Relaxed structures: La2Ru3RhGe4

One point defect at a time was put into La2Ru3RhGe4: Ge vacancy (next to 1 Ge and 4 Ru); La interstitial. The perfect cell has 30 atoms. Its lattice was held, and the atoms relaxed.

A neutral Ge vacancy (next to 1 Ge and 4 Ru) in La2Ru3RhGe4 (P-4m2), 30-atom cell, relaxed in r2SCAN:
29
Lattice="-4.2784 -4.2784 0 -8.5568 4.2784 0 0 0 -10.2652" pbc="T T T"
Ge -6.443 0.019 -9.161
Ge -2.114 -0.019 -9.161
Ge -10.696 0 -9.036
La -4.254 -2.155 -7.836
La -8.581 -2.124 -7.836
La -8.557 2.139 -7.654
Ge -10.696 0 -6.311
Ge -6.399 -0.021 -6.338
Ge -2.158 0.021 -6.338
Rh -4.289 -4.271 -5.141
Ru -6.418 -2.139 -5.112
Ru -2.14 -2.128 -5.139
Rh -8.546 -0.008 -5.141
Rh -4.278 0 -5.114
Ru -6.417 2.128 -5.139
Ge -4.282 -2.135 -3.916
Ge -8.557 2.139 -3.931
Ge -4.275 2.135 -3.916
La -10.696 0 -2.519
La -6.437 0.014 -2.472
La -2.12 -0.014 -2.472
Ge -4.202 -2.213 -1.071
Ge -8.633 -2.066 -1.071
Ru -6.418 -2.139 -0.026
Ru -4.278 0 -0.021
Ru -8.62 0.192 -0.035
Ru -10.505 2.081 -0.025
Ru -6.609 2.197 -0.025
Ru -8.493 4.087 -0.035

A neutral Ge vacancy (next to 1 Ge and 4 Ru) in La2Ru3RhGe4 (P-4m2), 30-atom cell, relaxed in PBEsol:
29
Lattice="-4.2402 -4.2402 0 -8.4803 4.2402 0 0 0 -10.1758" pbc="T T T"
Ge -10.6 0 -8.966
Ge -6.376 0.01 -9.025
Ge -2.104 -0.01 -9.025
La -8.513 -2.095 -7.75
La -4.207 -2.146 -7.75
La -8.48 2.12 -7.577
Ge -10.6 0 -6.276
Ge -6.343 -0.021 -6.307
Ge -2.138 0.021 -6.307
Ru -6.36 -2.12 -5.068
Ru -2.118 -2.107 -5.088
Rh -8.469 -0.005 -5.089
Rh -4.24 0 -5.07
Rh -0.011 0.005 -5.089
Ru -6.362 2.107 -5.088
Ge -4.243 -2.116 -3.853
Ge -4.237 2.116 -3.853
Ge -8.48 2.12 -3.842
La -10.6 0 -2.52
La -6.369 0.004 -2.468
La -2.111 -0.004 -2.468
Ge -4.16 -2.198 -1.085
Ge -8.56 -2.042 -1.085
Ru -8.518 0.232 -0.066
Ru -10.372 2.086 -0.057
Ru -6.589 2.154 -0.057
Ru -8.442 4.008 -0.066
Ru -6.36 -2.12 -0.02
Ru -4.24 0 -0.015

A neutral La interstitial in La2Ru3RhGe4 (P-4m2), 30-atom cell, relaxed in r2SCAN:
31
Lattice="-4.2784 -4.2784 0 -8.5568 4.2784 0 0 0 -10.2652" pbc="T T T"
Ge -6.351 -0.142 -9.331
Ge -10.763 0.151 -9.33
Ge -2.139 0.005 -9.167
La -7.907 -2.08 -7.745
La -4.278 -2.134 -7.734
La -9.206 2.09 -7.745
La -6.418 2.143 -7.675
Ge -2.139 0.005 -6.296
Ge -6.351 -0.176 -6.085
Ge -10.763 0.185 -6.086
Rh -8.557 0.005 -5.073
Ru -6.399 -2.235 -4.965
Ru -2.158 -2.034 -4.965
Rh -4.237 0.006 -5.034
Rh -0.041 0.004 -5.035
Ru -6.418 2.144 -5.038
Ge -8.546 -2.131 -3.851
Ge -8.568 2.14 -3.851
Ge -4.278 -2.135 -3.815
La -10.7 -0.006 -2.522
La -6.414 0.016 -2.522
La -2.139 0.005 -2.503
Ge -4.278 -2.135 -1.265
Ge -8.559 -2.119 -1.223
Ge -8.555 2.129 -1.223
Ru -6.404 -2.212 -0.146
Ru -2.153 -2.057 -0.146
Ru -4.245 0.005 -0.097
Ru -0.033 0.004 -0.097
Ru -8.557 0.005 -0.034
Ru -6.418 2.144 -0.032

A neutral La interstitial in La2Ru3RhGe4 (P-4m2), 30-atom cell, relaxed in PBEsol:
31
Lattice="-4.2402 -4.2402 0 -8.4803 4.2402 0 0 0 -10.1758" pbc="T T T"
Ge -6.289 -0.155 -9.203
Ge -10.674 0.164 -9.203
Ge -2.121 0.005 -9.041
La -7.863 -2.074 -7.671
La -4.24 -2.115 -7.667
La -9.097 2.083 -7.676
La -6.36 2.124 -7.605
Ge -2.119 0.004 -6.28
Ge -6.287 -0.189 -6.076
Ge -10.672 0.199 -6.077
Rh -8.48 0.005 -5.048
Rh -4.197 0.008 -4.996
Rh -0.041 0.001 -4.997
Ru -6.359 2.125 -5.027
Ru -6.344 -2.223 -4.926
Ru -2.135 -2.008 -4.926
Ge -8.476 -2.106 -3.808
Ge -4.239 -2.116 -3.776
Ge -8.483 2.116 -3.808
La -10.608 -0.01 -2.501
La -6.353 0.019 -2.501
La -2.12 0.005 -2.486
Ge -4.241 -2.115 -1.265
Ge -8.492 -2.095 -1.224
Ge -8.47 2.104 -1.224
Ru -6.351 -2.2 -0.142
Ru -2.131 -2.031 -0.142
Ru -4.205 0.006 -0.089
Ru -0.037 0.003 -0.089
Ru -8.481 0.004 -0.012
Ru -6.361 2.125 -0.003
